Relaxed surfaces of Hf3Ti (P63/mmc)

Miller indices refer to the conventional cell with roughly a = 6.3 Å, c = 5.0 Å. A slab's termination, or an adsorbate's site, needn't be the most stable one. Unless it was free, the lattice is the bulk crystal's, which may come from another functional.

A (20-21) slab (24 Hf and 8 Ti atoms), relaxed in r2SCAN:
32
Lattice="6.2838 0 0 3.1419 11.2778 0 0 0 22.5776" pbc="T T F"
Hf 3.142 4.917 7.579
Hf 4.719 10.62 7.58
Hf 7.848 10.62 7.58
Ti 6.284 4.999 7.705
Hf 6.284 1.907 7.978
Hf 4.699 7.5 7.992
Hf 7.868 7.5 7.992
Ti 3.142 1.832 8.066
Ti 6.284 9.392 9.817
Hf 1.595 3.732 9.879
Hf 4.688 3.732 9.879
Hf 3.142 9.329 9.924
Ti 3.142 6.298 10.2
Hf 1.607 0.649 10.304
Hf 4.676 0.649 10.304
Hf 6.284 6.354 10.262
Hf 6.284 2.298 12.316
Hf 4.676 8.003 12.273
Hf 7.891 8.003 12.273
Ti 3.142 2.354 12.377
Hf 1.595 4.92 12.698
Hf 4.688 4.92 12.698
Hf 6.284 10.601 12.654
Ti 3.142 10.538 12.76
Ti 3.142 6.82 14.512
Hf 1.584 1.152 14.585
Hf 4.699 1.152 14.585
Hf 6.284 6.745 14.6
Ti 6.284 3.653 14.873
Hf 3.142 3.735 14.998
Hf 4.706 9.309 14.998
Hf 7.861 9.309 14.998

A (20-21) slab with Cl added as an adsorbate (1 Cl, 24 Hf and 8 Ti atoms), relaxed in r2SCAN with the first 16 atoms held:
33
Lattice="6.2838 0 0 3.1419 11.2778 0 0 0 22.5776" pbc="T T F"
Hf 3.142 4.917 6.329
Hf 4.719 10.62 6.33
Hf 7.848 10.62 6.33
Ti 6.284 4.999 6.455
Hf 6.284 1.907 6.728
Hf 4.699 7.5 6.742
Hf 7.868 7.5 6.742
Ti 3.142 1.832 6.816
Hf 1.595 3.732 8.629
Hf 4.688 3.732 8.629
Ti 6.284 9.392 8.567
Hf 3.142 9.329 8.674
Ti 3.142 6.298 8.95
Hf 6.284 6.354 9.012
Hf 1.607 0.649 9.054
Hf 4.676 0.649 9.054
Hf 4.678 8 11.019
Hf 7.888 7.991 11.011
Hf 6.278 2.289 11.09
Ti 3.136 2.351 11.151
Hf 4.68 4.934 11.419
Hf 6.285 10.604 11.386
Hf 1.584 4.912 11.485
Ti 3.162 10.528 11.514
Ti 3.174 6.827 13.244
Hf 1.597 1.1 13.306
Hf 4.673 1.142 13.302
Hf 6.239 6.74 13.343
Ti 6.208 3.704 13.659
Hf 4.716 9.326 13.747
Hf 7.858 9.309 13.735
Hf 3.204 3.805 13.784
Cl 1.424 2.915 15.427

A (20-21) slab with Cl added as an adsorbate (1 Cl, 24 Hf and 8 Ti atoms), relaxed in r2SCAN with the first 16 atoms held:
33
Lattice="6.2838 0 0 3.1419 11.2778 0 0 0 22.5776" pbc="T T F"
Hf 3.142 4.917 6.329
Hf 4.719 10.62 6.33
Hf 7.848 10.62 6.33
Ti 6.284 4.999 6.455
Hf 6.284 1.907 6.728
Hf 4.699 7.5 6.742
Hf 7.868 7.5 6.742
Ti 3.142 1.832 6.816
Hf 1.595 3.732 8.629
Hf 4.688 3.732 8.629
Ti 6.284 9.392 8.567
Hf 3.142 9.329 8.674
Ti 3.142 6.298 8.95
Hf 6.284 6.354 9.012
Hf 1.607 0.649 9.054
Hf 4.676 0.649 9.054
Hf 4.671 7.993 11.048
Hf 7.896 7.993 11.048
Ti 3.142 2.336 11.127
Hf 6.284 2.295 11.065
Hf 1.589 4.916 11.439
Hf 4.695 4.916 11.439
Hf 6.284 10.595 11.434
Ti 3.142 10.565 11.487
Ti 3.142 6.806 13.232
Hf 1.574 1.165 13.337
Hf 4.709 1.165 13.337
Hf 6.284 6.692 13.32
Ti 6.284 3.692 13.601
Hf 3.142 3.745 13.748
Hf 4.649 9.368 13.767
Hf 7.919 9.368 13.767
Cl 6.284 8.429 15.532

A (20-21) slab with Cl added as an adsorbate (1 Cl, 24 Hf and 8 Ti atoms), relaxed in r2SCAN with the first 16 atoms held:
33
Lattice="6.2838 0 0 3.1419 11.2778 0 0 0 22.5776" pbc="T T F"
Hf 3.142 4.917 6.329
Hf 4.719 10.62 6.33
Hf 7.848 10.62 6.33
Ti 6.284 4.999 6.455
Hf 6.284 1.907 6.728
Hf 4.699 7.5 6.742
Hf 7.868 7.5 6.742
Ti 3.142 1.832 6.816
Hf 1.595 3.732 8.629
Hf 4.688 3.732 8.629
Ti 6.284 9.392 8.567
Hf 3.142 9.329 8.674
Ti 3.142 6.298 8.95
Hf 6.284 6.354 9.012
Hf 1.607 0.649 9.054
Hf 4.676 0.649 9.054
Hf 4.674 8.004 11.033
Hf 7.894 8.004 11.033
Hf 6.284 2.289 11.089
Ti 3.142 2.352 11.132
Hf 1.599 4.923 11.443
Hf 4.685 4.923 11.443
Hf 6.284 10.589 11.354
Ti 3.142 10.549 11.544
Ti 3.142 6.81 13.257
Hf 1.538 1.16 13.428
Hf 4.746 1.16 13.428
Hf 6.284 6.752 13.356
Hf 3.142 3.75 13.71
Ti 6.284 3.655 13.66
Hf 4.713 9.316 13.759
Hf 7.855 9.316 13.759
Cl 6.284 11.018 15.295

A (20-21) slab with OH added as an adsorbate (1 H, 24 Hf, 1 O and 8 Ti atoms), relaxed in r2SCAN with the first 16 atoms held:
34
Lattice="6.2838 0 0 3.1419 11.2778 0 0 0 22.5776" pbc="T T F"
Hf 3.142 4.917 6.329
Hf 4.719 10.62 6.33
Hf 7.848 10.62 6.33
Ti 6.284 4.999 6.455
Hf 6.284 1.907 6.728
Hf 4.699 7.5 6.742
Hf 7.868 7.5 6.742
Ti 3.142 1.832 6.816
Hf 1.595 3.732 8.629
Hf 4.688 3.732 8.629
Ti 6.284 9.392 8.567
Hf 3.142 9.329 8.674
Ti 3.142 6.298 8.95
Hf 6.284 6.354 9.012
Hf 1.607 0.649 9.054
Hf 4.676 0.649 9.054
Hf 4.677 7.998 11.027
Hf 7.892 7.985 11.016
Hf 6.281 2.297 11.095
Ti 3.134 2.352 11.158
Hf 4.682 4.941 11.423
Hf 6.288 10.594 11.379
Hf 1.589 4.918 11.479
Ti 3.154 10.518 11.5
Hf 1.594 1.109 13.316
Hf 4.675 1.133 13.29
Ti 3.175 6.82 13.259
Hf 6.242 6.74 13.352
Ti 6.235 3.699 13.669
Hf 7.858 9.316 13.729
Hf 3.178 3.786 13.777
Hf 4.713 9.326 13.759
O 1.473 2.917 14.805
H 1.394 2.678 15.737

A (20-21) slab with OH added as an adsorbate (1 H, 24 Hf, 1 O and 8 Ti atoms), relaxed in r2SCAN with the first 16 atoms held:
34
Lattice="6.2838 0 0 3.1419 11.2778 0 0 0 22.5776" pbc="T T F"
Hf 3.142 4.917 6.329
Hf 4.719 10.62 6.33
Hf 7.848 10.62 6.33
Ti 6.284 4.999 6.455
Hf 6.284 1.907 6.728
Hf 4.699 7.5 6.742
Hf 7.868 7.5 6.742
Ti 3.142 1.832 6.816
Hf 1.595 3.732 8.629
Hf 4.688 3.732 8.629
Ti 6.284 9.392 8.567
Hf 3.142 9.329 8.674
Ti 3.142 6.298 8.95
Hf 6.284 6.354 9.012
Hf 1.607 0.649 9.054
Hf 4.676 0.649 9.054
Ti 3.141 2.334 11.131
Hf 6.284 2.301 11.068
Hf 4.672 7.999 11.059
Hf 7.894 8.001 11.06
Hf 1.595 4.914 11.426
Hf 4.687 4.913 11.428
Hf 6.283 10.599 11.438
Ti 3.141 10.584 11.485
Ti 3.139 6.803 13.219
Hf 1.565 1.167 13.349
Hf 4.716 1.169 13.348
Hf 6.286 6.694 13.321
Ti 6.283 3.694 13.614
Hf 3.14 3.757 13.74
Hf 4.661 9.37 13.763
Hf 7.903 9.373 13.766
O 6.281 8.462 14.885
H 6.278 8.191 15.813

A (0001) slab (12 Hf and 4 Ti atoms), relaxed in r2SCAN:
16
Lattice="6.2838 0 0 -3.1419 5.4419 0 0 0 22.4085" pbc="T T F"
Hf 0 1.839 7.573
Hf -1.55 4.523 7.573
Hf 1.55 4.523 7.573
Ti 3.142 1.814 7.673
Hf 1.592 0.919 9.917
Hf 4.692 0.919 9.917
Ti 0 3.628 9.851
Hf 3.142 3.604 9.917
Hf 0 1.838 12.492
Hf -1.55 4.523 12.492
Hf 1.55 4.523 12.492
Ti 3.142 1.814 12.557
Ti 0 3.628 14.735
Hf 1.592 0.919 14.836
Hf 4.691 0.919 14.836
Hf 3.142 3.603 14.836

A (0001) slab with Cl added as an adsorbate (1 Cl, 12 Hf and 4 Ti atoms), relaxed in r2SCAN with the first 8 atoms held:
17
Lattice="6.2838 0 0 -3.1419 5.4419 0 0 0 22.4085" pbc="T T F"
Hf 0 1.839 6.323
Hf -1.55 4.523 6.323
Hf 1.55 4.523 6.323
Ti 3.142 1.814 6.423
Ti 0 3.628 8.601
Hf 1.592 0.919 8.667
Hf 4.692 0.919 8.667
Hf 3.142 3.604 8.667
Hf 1.52 4.506 11.181
Hf -0.031 1.843 11.262
Ti 3.145 1.816 11.316
Hf -1.562 4.494 11.262
Ti 0.073 3.671 13.541
Hf 4.668 0.817 13.596
Hf 1.585 0.915 13.552
Hf 3.041 3.633 13.596
Cl -1.44 2.798 15.337

A (0001) slab with OH added as an adsorbate (1 H, 12 Hf, 1 O and 4 Ti atoms), relaxed in r2SCAN with the first 8 atoms held:
18
Lattice="6.2838 0 0 -3.1419 5.4419 0 0 0 22.4085" pbc="T T F"
Hf 0 1.839 6.323
Hf -1.55 4.523 6.323
Hf 1.55 4.523 6.323
Ti 3.142 1.814 6.423
Ti 0 3.628 8.601
Hf 1.592 0.919 8.667
Hf 4.692 0.919 8.667
Hf 3.142 3.604 8.667
Hf 0 1.829 11.251
Ti 3.142 1.814 11.276
Hf -1.557 4.527 11.252
Hf 1.557 4.526 11.252
Ti 0 3.626 13.455
Hf 1.613 0.931 13.619
Hf 4.67 0.931 13.619
Hf 3.142 3.578 13.621
O 3.142 5.441 14.861
H 0 0.001 15.825

A (0001) slab with OH added as an adsorbate (1 H, 12 Hf, 1 O and 4 Ti atoms), relaxed in r2SCAN with the first 8 atoms held:
18
Lattice="6.2838 0 0 -3.1419 5.4419 0 0 0 22.4085" pbc="T T F"
Hf 0 1.839 6.323
Hf -1.55 4.523 6.323
Hf 1.55 4.523 6.323
Ti 3.142 1.814 6.423
Ti 0 3.628 8.601
Hf 1.592 0.919 8.667
Hf 4.692 0.919 8.667
Hf 3.142 3.604 8.667
Hf 0.021 1.85 11.244
Hf -1.53 4.513 11.225
Hf 1.551 4.499 11.242
Ti 3.114 1.829 11.309
Hf 4.678 0.925 13.517
Hf 1.583 0.881 13.618
Ti -0.019 3.64 13.551
Hf 3.171 3.63 13.615
O 1.463 2.784 14.782
H 1.394 2.83 15.743
